Crystal record: La3ScGa2Te9 (P31m)

This crystal was built from LaAlTe3 (P3m1; itself a randomly generated crystal) by replacing Al by Sc, then replacing 66.7% of the Sc by Ga in an ordered pattern.

The geometry is from PBE+D3(BJ) (VASP, 450 eV cutoff) under symmetry constraints. Single-point runs followed with the hybrid PBE0 (VASP) and r2SCAN (VASP).

Computing times, on virtual CPUs of a shared server
Method | k-points | One run
PBE+D3(BJ) (VASP) | 4×4×2 | 4.6 min on 2 CPUs
r2SCAN (VASP) | 4×4×2 | 8.8 min on 6 CPUs
PBE0 (VASP) | 2×2×1 | 9.6 min on 1 CPU
One run is the wall time to compute the 15-atom cell from scratch, at fixed geometry with those k-points, plus any analysis of its bands, orbitals and charges, which differs between methods.

Spin-orbit coupling is left out of the properties listed below, though the crystal holds Te.

Property | Method and value
Band gap (eV) | PBE+D3(BJ) gives 0.69, PBE0 gives 1.96, r2SCAN gives 0.93
Formation energy (eV/atom) | PBE+D3(BJ) gives −0.896
Volume per atom (Å³) | PBE+D3(BJ) gives 35.74
Harmonic-mean hole mass (m_e) | PBE+D3(BJ) gives 0.57

In PBE+D3(BJ) the gap is direct in this ordered cell; the valence edge is mainly Te p; the conduction edge is mainly Ga s and Te p.

Its PBE+D3(BJ) energy of mixing from LaScTe3 and LaGaTe3 in the P3m1 structure is +7 meV/atom.

The crystal is trigonal (P31m). Its primitive cell in fractional coordinates:
a, b, c = 7.736, 7.736, 10.342 Å; α, β, γ = 90°, 90°, 120°
Ga 0 0 0.3915
Ga 0.3333 0.6667 0.3915
Sc 0.6667 0.3333 0.3679
Te 0.3342 0.0009 0.9966
Te 0.6667 0.6658 0.9966
Te 0.9991 0.3333 0.9966
Te 0 0 0.6421
Te 0.3333 0.6667 0.6421
Te 0.6667 0.3333 0.6293
Te 0.0237 0.6904 0.2855
Te 0.3096 0.3333 0.2855
Te 0.6667 0.9763 0.2855
La 0.9989 0.6655 0.8288
La 0.3345 0.3333 0.8288
La 0.6667 0.0011 0.8288